Relaxed structures from a DFT study of interstitial H near the interface of Si3N4 on Si(001)

They can include metastable forms and reference structures, such as a clean host or a free molecule. Learned potentials proposed many of the starting structures, and made any amorphous part.

A periodic cell (H19N72Si163, charge -1), relaxed in HSE06:
254
Lattice="11.5491 0 0 0 11.5491 0 0.5542 0.4135 28.1478" pbc="T T T"
N 6.89 3.543 0.041
Si 6.573 8.948 0.032
N 11.436 5.01 0.127
N 6.57 10.633 0.141
H 0.077 5.999 0.227
N 4.059 3.941 0.472
N 4.163 0.218 0.587
Si 9.719 0.464 0.799
Si 9.955 4.548 1.009
Si 9.732 8.479 0.966
Si 2.505 3.465 1.15
Si 5.66 3.804 1.212
Si 2.557 11.522 1.246
Si 2.835 7.724 1.355
Si 5.652 11.408 1.418
Si 5.229 7.839 1.561
Si 9.981 2.364 2.231
Si 2.144 5.66 2.354
Si 9.799 6.396 2.385
Si 5.9 5.81 2.514
Si 9.646 10.21 2.487
Si 6.003 1.916 2.575
Si 2.179 9.641 2.591
Si 2.283 1.81 2.712
Si 5.726 9.68 2.943
Si 8.045 2.159 3.729
Si 0.205 6.058 3.713
Si 0.215 2.145 3.798
Si 7.892 6.052 3.773
Si 0.111 9.882 3.776
Si 3.983 5.773 3.895
Si 7.838 9.849 3.957
Si 4.162 1.932 4.061
Si 3.851 9.739 4.234
Si 0.191 4.108 5.117
Si 7.937 4.079 5.118
Si 0.176 0.222 5.203
Si 7.903 0.269 5.231
Si 0.181 7.927 5.152
Si 7.863 7.885 5.244
Si 4.057 3.928 5.308
Si 3.96 7.7 5.324
Si 4.015 0.127 5.503
Si 9.834 4.056 6.52
Si 9.817 0.178 6.606
Si 2.071 4.03 6.567
Si 6.03 4.031 6.565
Si 2.033 7.848 6.621
Si 5.941 7.838 6.603
Si 9.818 7.858 6.557
Si 2.021 0.203 6.697
Si 6.023 0.185 6.692
Si 9.815 2.15 7.921
Si 9.815 5.946 7.938
Si 5.983 2.147 7.985
Si 2.043 2.154 7.992
Si 2.059 5.931 7.963
Si 5.973 5.931 7.962
Si 2.075 9.768 7.981
Si 5.979 9.754 7.979
Si 9.81 9.766 7.955
Si 7.913 2.149 9.323
Si 4.012 2.153 9.299
Si 7.891 5.946 9.316
Si 11.713 5.929 9.336
Si 4.013 5.954 9.288
Si 7.889 9.737 9.346
Si 4.026 9.772 9.31
Si 11.688 2.15 9.352
Si 11.72 9.743 9.354
Si 4.02 0.182 10.598
Si 7.892 0.181 10.608
Si 11.715 0.174 10.626
Si 3.999 4.069 10.684
Si 7.881 4.065 10.72
Si 11.714 4.06 10.743
Si 4.016 7.843 10.701
Si 7.873 7.815 10.743
Si 11.724 7.812 10.744
Si 5.95 0.22 11.927
Si 2.102 0.199 11.954
Si 5.913 4.082 12.047
Si 9.8 11.67 11.97
Si 2.108 4.076 12.096
Si 9.798 4.071 12.094
Si 2.114 7.823 12.116
Si 5.918 7.822 12.103
Si 9.797 7.779 12.11
Si 2.143 2.097 13.348
Si 5.881 2.123 13.318
Si 9.808 2.058 13.268
Si 2.058 9.846 13.321
Si 5.974 9.864 13.278
Si 9.792 9.754 13.354
Si 2.136 5.928 13.598
Si 5.879 5.909 13.565
Si 9.8 5.915 13.597
Si 7.856 2.02 14.528
Si 11.73 2.019 14.594
Si 4.03 10.005 14.554
Si 7.862 9.734 14.679
Si 11.699 9.775 14.718
Si 4.017 2.192 14.788
Si 7.81 5.836 14.924
Si 11.761 5.921 14.988
Si 4.016 5.916 15.113
Si 7.844 11.718 15.918
Si 4.103 8.213 15.967
Si 11.622 11.724 16.024
Si 3.984 0.26 16.096
Si 7.868 3.733 16.083
Si 11.73 3.785 16.095
Si 7.771 7.862 16.145
Si 11.829 7.975 16.249
Si 3.993 3.808 16.571
H 9.607 9.789 17.135
Si 9.669 0.679 17.295
Si 9.813 3.167 17.286
Si 9.735 8.299 17.32
Si 5.993 11.696 17.345
Si 2.344 8.68 17.399
Si 1.976 11.784 17.395
Si 5.895 8.525 17.451
Si 6.159 3.215 17.64
Si 1.814 3.307 17.745
N 6.057 10.132 18.143
N 2.091 10.245 18.252
N 6.19 1.544 18.388
N 1.632 1.638 18.47
N 2.761 7.432 18.543
N 5.641 7.376 18.723
N 9.856 4.064 18.828
H 6.361 6.662 18.787
N 6.663 4.34 18.922
H 11.585 7.18 18.888
H 6.773 10.103 18.876
N 1.353 4.51 18.962
N 4.026 5.104 19.428
Si 4.173 6.835 19.407
N 11.13 9.843 19.44
Si 9.928 11.11 19.394
Si 1.351 7.33 19.543
Si 8.267 4 19.634
Si 9.814 8.668 19.638
Si 11.338 4.247 19.774
Si 1.238 10.144 19.795
Si 0.779 1.355 20.036
Si 6.485 1.683 20.143
N 8.759 10.034 20.129
N 10.681 0.839 20.177
Si 5.401 4.314 20.17
H 10.026 1.604 20.326
N 8.008 2.458 20.305
Si 2.488 4.9 20.266
N 1.64 8.729 20.546
N 5.177 2.709 20.66
N 0.478 2.901 20.653
N 1.739 6.329 20.822
N 1.601 11.533 20.802
H 4.021 10.243 20.895
N 9.262 7.705 20.995
N 8.345 4.914 21.108
H 6.107 8.627 21.117
N 4.149 7.185 21.175
N 10.912 5.021 21.289
N 6.028 0.566 21.47
Si 2.575 7.724 21.531
N 5.77 5.128 21.64
H 6.59 5.716 21.641
Si 8.349 9.192 21.612
Si 9.52 6.06 21.699
N 3.109 4.384 21.809
N 6.627 9.223 21.755
N 4.014 10.418 21.899
Si 8.152 3.394 21.989
Si 11.177 3.414 22.041
Si 4.955 1.821 22.132
Si 4.298 5.716 22.206
Si 2.683 11.503 22.219
N 3.212 1.602 22.323
H 6.907 2.728 22.338
Si 5.73 10.601 22.289
N 9.731 2.654 22.373
H 11.633 8.802 22.509
Si 2.508 3.111 22.816
H 11.013 11.627 22.827
N 11.341 8.007 23.061
N 2.434 8.096 23.116
N 0.814 3.032 23.199
N 8.982 9.557 23.229
N 9.3 6.453 23.427
N 5.416 1.998 23.843
N 8.165 3.886 23.816
Si 9.84 8.104 23.811
N 2.115 10.868 23.799
N 10.902 11.533 23.833
N 8.241 0.973 23.942
N 4.255 5.947 23.919
Si 1.128 7.449 23.939
Si 9.13 2.462 23.956
N 6.084 10.83 24.01
N 1.398 5.81 24.096
Si 9.235 11.103 24.198
H 4.44 7.935 24.264
Si 2.686 9.277 24.305
N 3.077 3.525 24.369
Si 6.602 0.892 24.47
H 0.632 5.277 24.489
Si 8.478 5.36 24.539
Si 2.857 5.204 24.747
N 4.313 8.842 24.702
Si 12.02 2.76 24.84
Si 0.815 11.558 24.774
N 7.088 6.296 24.943
Si 5.535 5.632 25.024
N 10.326 2.533 25.11
Si 4.459 2.785 25.069
N 1.428 8.46 25.326
Si 5.577 9.783 25.288
N 1.32 1.495 25.543
N 10.117 8.413 25.549
N 5.237 4.132 25.787
N 12.002 4.103 25.899
N 8.822 10.834 25.879
N 9.219 4.976 26.092
N 11.91 10.731 26.15
N 6.58 1.004 26.217
Si 11.675 9.056 26.248
N 3.934 1.735 26.339
Si 10.366 3.76 26.272
N 7 8.838 26.308
Si 8.839 9.223 26.36
N 2.84 5.339 26.494
Si 6.788 7.066 26.477
N 4.772 10.577 26.537
N 5.213 6.51 26.579
Si 5.045 0.632 27.013
Si 2.319 1.722 26.952
H 4.038 10.038 26.972
Si 8.01 11.937 27.043
Si 4.461 5.055 27.069
Si 1.45 4.578 27.168
H 10.336 3.283 27.663
Si 8.619 5.107 27.724
N 7.785 6.589 27.756
Si 12.005 11.084 27.825
N 9.034 1.334 27.919
N 2.081 3.187 27.956
N 11.611 9.264 28.023
N 2.04 11.893 28.014
H 7.782 2.99 28.125
H 8.389 7.326 28.105
H 3.003 8.322 28.076
N 8.858 8.998 28.072

A periodic cell (H37N144Si326, charge +1), relaxed in HSE06:
507
Lattice="11.5491 11.5491 0 -11.5491 11.5491 0 0.5542 0.4135 28.1478" pbc="T T T"
Si 6.558 8.963 0.044
H 7.21 14.1 0
N -4.667 15.081 0.033
N 6.87 15.066 0.045
N -0.132 5.003 0.107
Si -5.001 8.933 0.052
N -5.014 10.621 0.114
N 6.539 10.649 0.124
N -0.129 16.58 0.139
H 0.118 5.967 0.284
H 0.122 17.543 0.322
N -7.491 15.487 0.463
N 4.042 15.492 0.471
N -7.387 11.778 0.565
N 4.145 11.77 0.581
Si -1.836 11.998 0.809
Si 9.714 12.003 0.808
Si -1.617 4.543 0.983
Si -1.823 8.47 0.966
Si -1.627 16.112 0.981
Si -1.831 20.027 0.968
Si 2.501 3.462 1.145
Si -8.995 11.524 1.232
Si 2.535 11.51 1.237
Si 2.488 15.019 1.158
Si 5.644 15.347 1.22
Si -5.89 15.353 1.216
Si 2.825 7.722 1.352
Si -5.907 11.411 1.414
Si 5.634 11.417 1.422
Si 2.816 19.272 1.355
Si -6.343 7.825 1.571
Si 5.218 7.837 1.562
Si -1.582 2.363 2.226
Si -1.586 13.921 2.214
Si 2.137 5.656 2.351
Si -1.764 6.384 2.372
Si 2.13 17.209 2.362
Si -1.782 17.943 2.378
Si -5.656 5.801 2.52
Si -1.906 10.201 2.487
Si 9.637 10.207 2.49
Si -5.654 17.358 2.515
Si -9.38 9.645 2.583
Si 2.165 9.634 2.588
Si -5.553 13.465 2.578
Si 5.987 13.466 2.586
Si 2.263 13.35 2.704
Si -9.274 13.355 2.704
Si -5.829 9.679 2.936
Si 5.72 9.682 2.94
Si 0.194 6.05 3.704
Si -3.512 13.71 3.727
Si 8.035 13.708 3.73
Si 0.182 17.602 3.706
Si 0.207 2.148 3.79
Si -3.664 6.051 3.774
Si 0.104 9.881 3.777
Si 0.198 13.699 3.787
Si -3.671 17.603 3.782
Si 0.104 21.435 3.772
Si 3.975 5.769 3.891
Si 3.973 17.318 3.897
Si -3.719 9.85 3.955
Si 7.829 9.851 3.96
Si -7.399 13.477 4.059
Si 4.14 13.475 4.061
Si -7.705 9.736 4.227
Si 3.843 9.736 4.229
Si -3.617 4.078 5.12
Si 0.185 4.106 5.115
Si 0.171 7.922 5.146
Si -3.618 15.627 5.121
Si 0.18 15.656 5.115
Si 0.169 19.476 5.144
Si 0.168 0.225 5.199
Si -3.691 7.887 5.243
Si 7.855 7.89 5.249
Si -3.651 11.819 5.229
Si 0.165 11.775 5.197
Si 7.895 11.82 5.234
Si 3.953 7.698 5.319
Si -7.498 15.474 5.305
Si 4.046 15.472 5.307
Si 3.953 19.249 5.321
Si -7.54 11.672 5.5
Si 4.006 11.67 5.503
Si -1.719 4.056 6.52
Si -1.721 15.606 6.522
Si 2.066 4.031 6.566
Si -5.615 7.838 6.601
Si 2.025 7.845 6.616
Si 5.931 7.839 6.603
Si -1.737 7.857 6.556
Si -1.738 11.727 6.605
Si 9.812 11.728 6.605
Si -5.527 15.579 6.564
Si 2.062 15.58 6.567
Si 6.021 15.579 6.562
Si -1.737 19.409 6.557
Si 2.024 19.396 6.614
Si -5.533 11.734 6.689
Si 6.014 11.734 6.691
Si -9.533 11.752 6.692
Si 2.012 11.752 6.692
Si -1.736 2.149 7.921
Si -1.736 5.946 7.939
Si -1.738 13.698 7.921
Si -1.736 17.497 7.94
Si 2.041 2.154 7.99
Si -5.581 5.93 7.96
Si 2.057 5.931 7.963
Si 5.969 5.931 7.961
Si -9.48 9.767 7.977
Si -5.575 9.754 7.977
Si -1.741 9.766 7.955
Si 2.068 9.767 7.977
Si 5.972 9.755 7.979
Si 9.808 9.768 7.956
Si -5.57 13.695 7.983
Si 2.038 13.703 7.99
Si 5.978 13.696 7.984
Si 2.054 17.482 7.962
Si -3.662 5.946 9.313
Si 0.164 5.93 9.339
Si 4.011 5.956 9.288
Si -3.663 9.737 9.342
Si 7.885 9.738 9.342
Si -7.529 9.773 9.307
Si 4.019 9.773 9.308
Si -7.539 13.703 9.297
Si -3.64 13.699 9.32
Si 4.008 13.704 9.297
Si 7.909 13.699 9.319
Si -3.662 17.497 9.315
Si 0.162 17.481 9.339
Si 4.01 17.505 9.286
Si 0.138 2.149 9.351
Si 0.168 9.743 9.354
Si 0.136 13.698 9.351
Si 0.169 21.294 9.354
Si -7.531 11.733 10.596
Si -3.658 11.731 10.604
Si 0.167 11.723 10.627
Si 4.017 11.734 10.596
Si 7.891 11.732 10.604
Si 11.717 11.724 10.628
Si -3.67 4.065 10.716
Si 0.167 4.059 10.743
Si 4 4.069 10.683
Si -3.678 7.816 10.74
Si 0.178 7.815 10.748
Si 4.016 7.845 10.701
Si 7.871 7.818 10.742
Si -3.67 15.615 10.717
Si 0.165 15.609 10.743
Si 3.998 15.619 10.682
Si 0.178 19.366 10.749
Si 4.015 19.394 10.7
Si -5.599 11.77 11.922
Si 5.95 11.77 11.922
Si -1.751 11.671 11.967
Si 9.799 11.67 11.966
Si -9.444 11.752 11.957
Si 2.103 11.752 11.956
Si -5.634 15.633 12.045
Si 5.914 15.632 12.043
Si -1.752 4.07 12.09
Si 2.112 4.077 12.096
Si -5.631 7.826 12.1
Si -1.753 7.781 12.107
Si 2.12 7.827 12.122
Si 5.918 7.827 12.102
Si -1.753 15.62 12.092
Si 2.109 15.627 12.095
Si -1.754 19.332 12.109
Si 2.12 19.378 12.122
Si -5.571 9.868 13.276
Si 2.076 9.854 13.327
Si 5.978 9.869 13.278
Si -1.743 13.607 13.267
Si 9.808 13.607 13.265
Si -5.664 13.673 13.314
Si 5.883 13.673 13.313
Si 2.076 21.404 13.33
Si 2.149 2.101 13.354
Si -1.753 9.756 13.352
Si 9.796 9.758 13.355
Si 2.144 13.651 13.352
Si -1.748 5.915 13.592
Si 2.141 5.926 13.601
Si 5.883 5.91 13.563
Si -1.749 17.466 13.594
Si 2.138 17.477 13.6
Si 5.882 17.459 13.56
Si -3.694 13.569 14.53
Si 7.856 13.568 14.526
Si 0.18 2.021 14.589
Si -7.5 10.019 14.57
Si 4.046 10.018 14.569
Si 0.177 13.573 14.592
Si -3.685 9.737 14.676
Si 7.864 9.738 14.678
Si 0.16 9.775 14.708
Si 0.16 21.325 14.711
Si -7.519 13.738 14.792
Si 4.025 13.738 14.787
Si -3.737 5.84 14.919
Si -3.737 17.393 14.924
Si 0.212 5.918 14.982
Si 0.21 17.472 14.985
Si 4.027 5.918 15.114
Si 4.024 17.47 15.11
Si -3.701 11.718 15.922
Si 7.849 11.721 15.922
Si -7.434 8.216 15.969
Si 4.117 8.215 15.969
Si 0.094 11.722 16.013
Si 11.645 11.724 16.015
Si 0.173 3.785 16.095
Si -3.778 7.864 16.142
Si 7.773 7.867 16.148
Si -7.531 11.826 16.128
Si 4.011 11.826 16.124
Si -3.681 15.286 16.083
Si 0.169 15.339 16.098
Si 7.866 15.284 16.079
Si 0.29 7.974 16.238
Si 0.288 19.526 16.244
Si -7.544 15.348 16.576
Si 3.997 15.351 16.567
H -1.928 9.805 17.128
H 9.62 9.807 17.128
Si -1.748 3.143 17.278
Si -1.805 8.313 17.291
Si -1.862 12.225 17.275
Si 9.689 12.224 17.277
Si -1.75 14.694 17.284
Si -1.805 19.865 17.305
Si 2.353 8.677 17.388
Si -5.515 11.694 17.391
Si 6.026 11.699 17.383
Si -9.556 11.786 17.393
Si 1.987 11.787 17.392
Si 2.353 20.229 17.392
Si -5.644 8.524 17.457
Si 5.904 8.528 17.458
Si 6.168 14.758 17.643
Si 1.817 3.306 17.726
Si -5.364 14.751 17.658
Si 1.812 14.857 17.727
N -5.467 10.123 18.172
N 6.081 10.13 18.166
N -9.439 10.246 18.253
N 2.107 10.245 18.25
N 1.634 1.639 18.473
N 2.771 7.433 18.543
N -5.248 13.086 18.469
N 6.273 13.096 18.456
N 1.616 13.19 18.475
N 2.774 18.984 18.546
N -5.893 7.37 18.733
N 5.649 7.378 18.737
H -5.177 6.653 18.783
H 6.394 6.697 18.838
N -1.736 3.979 18.871
N 1.342 4.52 18.937
H 0.036 7.191 18.879
H -4.731 10.081 18.884
H 6.821 10.093 18.875
N -1.738 15.513 18.887
N 6.656 15.872 18.944
N 1.344 16.066 18.945
H 0.042 18.742 18.889
N -4.874 15.849 18.971
N 4.023 5.095 19.429
Si 4.178 6.831 19.404
N -0.414 9.885 19.441
Si -1.616 11.145 19.39
Si 9.942 11.149 19.392
N 4.027 16.649 19.433
Si 4.181 18.383 19.403
N -0.408 21.431 19.441
Si 1.357 7.329 19.526
Si 1.363 18.888 19.536
Si -1.711 8.697 19.599
Si -1.721 20.261 19.613
Si -3.316 4.047 19.665
Si -3.304 15.579 19.713
Si -0.21 4.232 19.752
Si 1.248 10.146 19.776
Si -0.212 15.79 19.751
Si 1.255 21.699 19.786
Si 0.798 1.362 20.037
Si 0.779 12.918 20.036
N -2.786 10.054 20.118
N 8.765 10.074 20.122
N -0.886 12.413 20.234
N 10.69 12.412 20.213
Si -5.117 13.231 20.225
Si 6.415 13.238 20.211
Si -6.174 15.847 20.186
Si 5.38 15.85 20.187
Si 2.475 4.894 20.256
H -1.505 13.212 20.318
Si 2.483 16.45 20.256
H 10.071 13.192 20.402
N 1.626 8.729 20.542
N 1.644 20.284 20.548
N 7.831 14.156 20.612
N 0.521 2.917 20.654
N -3.699 14.134 20.669
N -6.427 14.248 20.705
N 5.11 14.257 20.705
N 0.502 14.471 20.664
N 1.741 6.33 20.81
N -9.935 11.538 20.801
N 1.587 11.538 20.793
N 1.755 17.885 20.814
H -7.54 10.236 20.887
H 3.979 10.198 20.917
N -2.239 7.738 20.977
H 6.135 8.682 21.04
N -2.257 19.307 20.982
N -3.152 5.029 21.081
H -5.443 8.622 21.096
N -3.124 16.552 21.118
N 4.147 7.18 21.177
N 4.164 18.725 21.181
N -0.591 5.05 21.262
N -0.584 16.629 21.261
Si 2.569 7.72 21.521
N -5.543 12.11 21.52
N 5.992 12.119 21.508
Si 2.586 19.274 21.527
H -5.011 5.779 21.602
Si -3.198 9.172 21.563
Si 8.356 9.223 21.596
N -5.78 16.663 21.644
H -4.977 17.274 21.635
Si -1.948 6.121 21.674
N -4.917 9.214 21.737
N 6.628 9.24 21.734
N 5.788 16.654 21.662
Si -1.957 17.701 21.679
N 3.1 4.38 21.806
N 3.103 15.933 21.808
N -7.546 10.398 21.893
N 3.984 10.412 21.913
Si -0.287 3.475 22.039
Si -0.264 15.089 22.043
Si 8.313 15.118 21.988
Si -3.246 15.097 22.063
Si 4.289 5.716 22.199
Si -8.885 11.476 22.228
Si 2.643 11.494 22.206
Si -6.648 13.344 22.155
Si 4.895 13.347 22.158
Si 4.294 17.258 22.204
Si -5.838 10.57 22.291
Si 5.706 10.587 22.297
N -1.751 2.762 22.375
H 0.028 8.655 22.404
N -8.352 13.122 22.383
N 3.176 13.132 22.362
N -1.733 14.379 22.449
H 0.056 20.297 22.471
Si 2.521 3.113 22.829
H -0.586 11.504 22.767
H 11.025 11.572 22.808
Si 2.526 14.669 22.827
N -0.234 19.517 23.045
N -0.241 7.932 23.057
N 2.401 8.097 23.106
N 2.419 19.628 23.115
N 0.84 3.05 23.214
N -2.57 9.464 23.215
N 8.975 9.545 23.225
N 0.842 14.61 23.218
N -2.269 6.378 23.412
N -2.26 17.983 23.41
N -3.788 15.555 23.623
N -0.798 11.77 23.734
Si -1.854 13.313 23.743
N 8.003 15.333 23.7
Si -1.728 8.01 23.831
N -9.451 10.844 23.797
N 2.003 10.857 23.762
N 10.894 11.53 23.816
N -3.293 12.397 23.805
N -6.052 13.616 23.816
N 5.438 13.581 23.821
Si -1.722 19.649 23.823
N 4.216 5.973 23.907
Si 1.117 7.428 23.94
N 8.23 12.491 23.865
Si 9.125 13.951 23.9
N 4.223 17.493 23.912
Si 1.111 18.985 23.934
N -5.469 10.817 24.005
N 6.059 10.829 24.007
H -4.637 15.145 23.992
N 1.375 5.793 24.115
N 1.362 17.344 24.111
H 4.412 7.986 24.201
Si -2.466 10.915 24.18
Si 9.233 11.079 24.184
Si 2.64 9.278 24.296
H 4.427 19.475 24.254
Si 2.666 20.806 24.31
N 3.106 3.534 24.365
Si -4.933 12.427 24.436
Si 6.595 12.434 24.45
N 3.07 15.075 24.386
Si -3.163 5.291 24.484
Si -3.195 16.957 24.47
H 0.618 5.277 24.553
H 0.607 16.862 24.591
Si 2.845 5.204 24.748
N -7.248 8.834 24.688
N 4.275 8.868 24.683
Si 0.455 2.749 24.837
Si 0.803 11.613 24.777
Si 2.834 16.759 24.752
Si 0.806 23.096 24.771
N -4.503 6.274 24.899
Si 0.527 14.37 24.87
N -4.524 17.932 24.911
Si 5.478 5.711 25.027
Si 5.49 17.184 25.02
N -1.249 2.516 25.064
N -1.177 14.021 25.062
Si 4.467 14.34 25.075
Si -7.066 14.362 25.073
N 1.392 8.467 25.312
Si -5.987 9.764 25.291
Si 5.55 9.789 25.293
N 1.403 19.998 25.318
N 1.318 1.49 25.524
N -1.46 8.375 25.545
N 1.337 13.063 25.533
N -1.452 19.96 25.549
N -6.291 15.725 25.767
N 5.229 15.687 25.791
N 0.411 4.083 25.906
N -2.775 10.77 25.855
N 8.808 10.839 25.858
N 0.369 15.676 25.936
N -2.431 4.868 26.014
N -2.467 16.431 25.966
N 0.269 10.752 26.092
N 0.345 22.277 26.146
Si 0.093 9.06 26.234
N -4.944 12.553 26.172
N 6.581 12.559 26.192
Si -1.29 15.252 26.195
Si -1.229 3.715 26.254
N -4.574 8.811 26.293
N 6.973 8.864 26.306
N -7.595 13.288 26.307
N 3.939 13.285 26.329
Si 0.112 20.602 26.256
Si -2.747 9.162 26.378
Si 8.819 9.231 26.361
N 2.829 5.327 26.488
Si -4.784 7.048 26.455
Si 6.759 7.107 26.48
N -6.788 10.585 26.516
N 4.74 10.589 26.526
N 2.811 16.884 26.493
N 5.18 6.543 26.59
N 5.185 18.06 26.564
Si -9.222 13.265 26.936
H 4.034 10.046 27.002
H -7.502 10.053 26.991
Si -3.551 11.909 27.04
Si 8.004 11.939 27.038
Si -6.49 12.184 26.997
Si 5.05 12.183 27.015
Si 2.331 13.274 26.964
Si 4.454 5.067 27.076
Si 4.438 16.604 27.075
Si 1.433 4.563 27.165
Si 1.414 16.139 27.186
H -1.283 3.231 27.635
H -1.405 14.774 27.571
Si -2.959 5.064 27.685
N -3.759 6.561 27.695
Si -2.953 16.631 27.658
N -3.747 18.133 27.692
Si 0.424 11.098 27.798
Si 0.453 22.633 27.824
N 2.087 3.176 27.935
N -2.501 12.829 27.888
N 9.04 12.868 27.909
N 2.063 14.737 27.945
N 0.033 9.284 27.987
N -9.501 11.885 27.988
N 2.026 11.877 27.98
N 0.049 20.811 28.02
H -3.196 7.288 28.119
H 2.995 8.322 28.071
N -2.716 8.979 28.08
N 8.839 9.009 28.069
H -3.785 14.526 28.12
H -3.17 18.857 28.105
H 2.998 19.866 28.07
